Relaxed point defects in LuBi3O6 (R-3)

Each is one defect in a periodic cell, named by the atoms that it adds and removes. Nearby atoms may have rearranged, and its site needn't be the most stable one. Unless it was free, the lattice is the bulk crystal's, which may come from another functional.

Zn in place of one Bi atom (Bi17Lu6O36Zn, charge -1), loosely relaxed in r2SCAN:
60
Lattice="5.1682 -8.9515 0 -5.1682 -8.9515 0 0 0 -10.9509" pbc="T T T"
Lu 5.087 -8.845 -10.909
O -1.404 -13.206 -10.436
O 1.872 -12.34 -10.283
O -0.539 -10.208 -10.222
O 3.459 -8.18 -9.616
O -3.981 -7.605 -9.588
Bi 1.716 -4.012 -9.629
O 0.797 -1.515 -9.649
Bi 1.089 -8.059 -9.491
Bi -2.551 -5.714 -9.532
Lu -0.004 -12.055 -9.155
O -1.006 -7.181 -8.778
O 1.562 -6.043 -8.808
Bi 3.523 -11.093 -8.7
Bi -2.683 -9.386 -8.749
Zn -0.551 -15.904 -8.615
O -0.968 -4.167 -8.447
O 0.306 -14.071 -8.216
O -1.853 -11.633 -7.964
O 1.477 -11.155 -7.794
Lu -0.093 -5.809 -7.284
O -0.508 -16.13 -6.658
O -3.334 -9.463 -6.671
O 3.939 -10.492 -6.649
Bi 0.694 -14.423 -6.126
Bi -2.388 -11.566 -5.905
Bi 1.647 -10.049 -5.926
O 0.62 -7.432 -5.911
O -1.813 -5.872 -5.911
O 1.137 -4.553 -5.912
Lu -0.007 -0.046 -5.525
O -0.521 -10.438 -5.211
O -0.947 -13.293 -5.123
Bi -1.601 -7.86 -5.075
Bi 2.37 -6.379 -5.132
Bi -0.903 -3.543 -4.995
O 2.016 -11.804 -4.689
O 3.264 -8.578 -4.384
O -3.886 -7.572 -4.388
O 0.376 -1.818 -4.245
Lu 0.078 -11.898 -3.664
O 1.777 -6.429 -3.057
O -1.331 -7.308 -3.01
O -0.596 -4.105 -2.925
O -1.701 -11.685 -2.298
Bi 2.719 -8.505 -2.309
Bi -3.618 -7.073 -2.305
O 0.621 -13.479 -2.185
Bi 0.78 -2.269 -2.162
O 0.966 -10.514 -2.148
Lu -0.034 -5.958 -1.828
O -0.685 -16.325 -1.587
Bi -1.615 -13.786 -1.538
O -3.569 -9.111 -1.494
Bi 2.439 -12.382 -1.388
O 4.08 -10.332 -1.305
Bi -0.824 -9.641 -1.284
O -1.887 -5.535 -0.655
O 1.277 -4.527 -0.729
O 0.625 -7.718 -0.589

Zn in place of one Bi atom (Bi17Lu6O36Zn, charge +1), loosely relaxed in r2SCAN:
60
Lattice="5.1682 -8.9515 0 -5.1682 -8.9515 0 0 0 -10.9509" pbc="T T T"
Lu -0.133 -17.605 -10.868
O -0.06 -10.285 -10.378
O -1.346 -13.29 -10.287
O 1.748 -12.769 -10.31
O -3.829 -7.389 -9.717
Bi 0.883 -8.451 -9.549
O 3.208 -8.518 -9.549
Bi -2.581 -5.603 -9.467
Bi 1.834 -4.123 -9.497
O 0.538 -1.238 -9.391
Lu 0.069 -12.07 -9.072
Bi 3.647 -10.956 -8.714
Bi -2.787 -9.189 -8.733
O -1.28 -7.123 -8.69
O -1.041 -4.346 -8.569
O 1.841 -6.06 -8.516
Zn 3.526 -7.094 -8.249
O 1.122 -13.831 -8.032
O -1.821 -11.83 -7.955
O 1.322 -10.552 -8.019
Lu -0.065 -5.886 -7.236
O -0.647 -16.042 -6.675
O 3.957 -10.455 -6.693
O -3.306 -9.167 -6.717
Bi 0.917 -14.377 -5.945
Bi -2.4 -11.639 -5.918
Bi 1.538 -10.09 -5.92
O 0.613 -7.521 -5.915
O 0.941 -4.5 -5.868
O -1.785 -5.833 -5.801
Lu 5.144 -8.93 -5.542
O -0.609 -10.449 -5.253
O 1.707 -12.171 -5.175
O -1.101 -13.293 -5.127
Bi 2.428 -6.398 -5.075
Bi -1.566 -7.912 -5.035
Bi -0.911 -3.593 -4.949
O 3.283 -8.449 -4.382
O -3.895 -7.547 -4.352
O 0.335 -1.729 -4.178
Lu 0.04 -11.983 -3.693
O 1.866 -6.328 -2.985
O -1.255 -7.468 -2.926
O -0.739 -4.197 -2.846
O 0.984 -10.39 -2.491
O 0.925 -13.532 -2.412
O -1.658 -11.716 -2.26
Bi 2.706 -8.545 -2.296
Bi -3.619 -7.052 -2.285
Bi 0.779 -2.126 -2.128
Lu 0.023 -6.032 -1.794
O -0.692 -16.204 -1.508
Bi -1.683 -13.846 -1.448
Bi 2.552 -12.532 -1.406
Bi -0.763 -9.663 -1.436
O -3.622 -9.13 -1.41
O 4.103 -10.187 -1.279
O 0.64 -7.869 -0.644
O 1.436 -4.781 -0.611
O -1.813 -5.55 -0.535

Zn in place of one Bi atom (Bi17Lu6O36Zn, atomic moments summing to 0.9 μB), loosely relaxed in r2SCAN:
60
Lattice="5.1682 -8.9515 0 -5.1682 -8.9515 0 0 0 -10.9509" pbc="T T T"
Lu -0.116 -17.669 -10.852
O -0.243 -10.207 -10.359
O -1.334 -13.251 -10.326
O 1.814 -12.591 -10.299
O -3.852 -7.55 -9.657
O 3.298 -8.547 -9.536
Bi 0.818 -8.426 -9.547
Bi -2.553 -5.589 -9.465
Bi 1.817 -4.113 -9.502
O 0.559 -1.38 -9.416
Lu 0.052 -12.013 -9.091
Bi 3.687 -10.975 -8.718
Bi -2.775 -9.243 -8.738
O -1.064 -7.265 -8.722
O -0.882 -4.312 -8.554
O 1.871 -6.075 -8.528
Zn 3.556 -7.15 -8.249
O 1.018 -13.674 -7.977
O 1.216 -10.463 -8.002
O -1.832 -11.839 -7.943
Lu -0.025 -5.916 -7.259
O 3.949 -10.455 -6.679
O -3.317 -9.185 -6.706
O -0.675 -16.052 -6.645
Bi 0.879 -14.291 -5.962
Bi -2.395 -11.638 -5.911
Bi 1.512 -10.077 -5.923
O 0.669 -7.54 -5.904
O -1.772 -5.848 -5.868
O 0.982 -4.539 -5.843
Lu 5.141 -8.928 -5.535
O 1.692 -12.183 -5.157
O -0.626 -10.426 -5.234
O -1.083 -13.271 -5.129
Bi -1.609 -7.901 -5.053
Bi 2.445 -6.419 -5.065
Bi -0.872 -3.595 -4.986
O 3.301 -8.471 -4.34
O -3.866 -7.622 -4.315
O 0.346 -1.756 -4.208
Lu 0.027 -11.95 -3.677
O 1.857 -6.393 -2.978
O -1.288 -7.433 -2.947
O -0.66 -4.167 -2.902
O 0.953 -10.358 -2.477
O 0.824 -13.5 -2.336
O -1.694 -11.725 -2.29
Bi 2.71 -8.536 -2.266
Bi -3.629 -7.083 -2.259
Bi 0.778 -2.179 -2.15
Lu 0.008 -6.003 -1.817
O -0.68 -16.237 -1.476
Bi -1.657 -13.831 -1.458
Bi 2.529 -12.502 -1.401
Bi -0.819 -9.604 -1.449
O -3.604 -9.151 -1.433
O 4.111 -10.243 -1.286
O 0.549 -7.846 -0.669
O -1.824 -5.481 -0.615
O 1.422 -4.768 -0.626
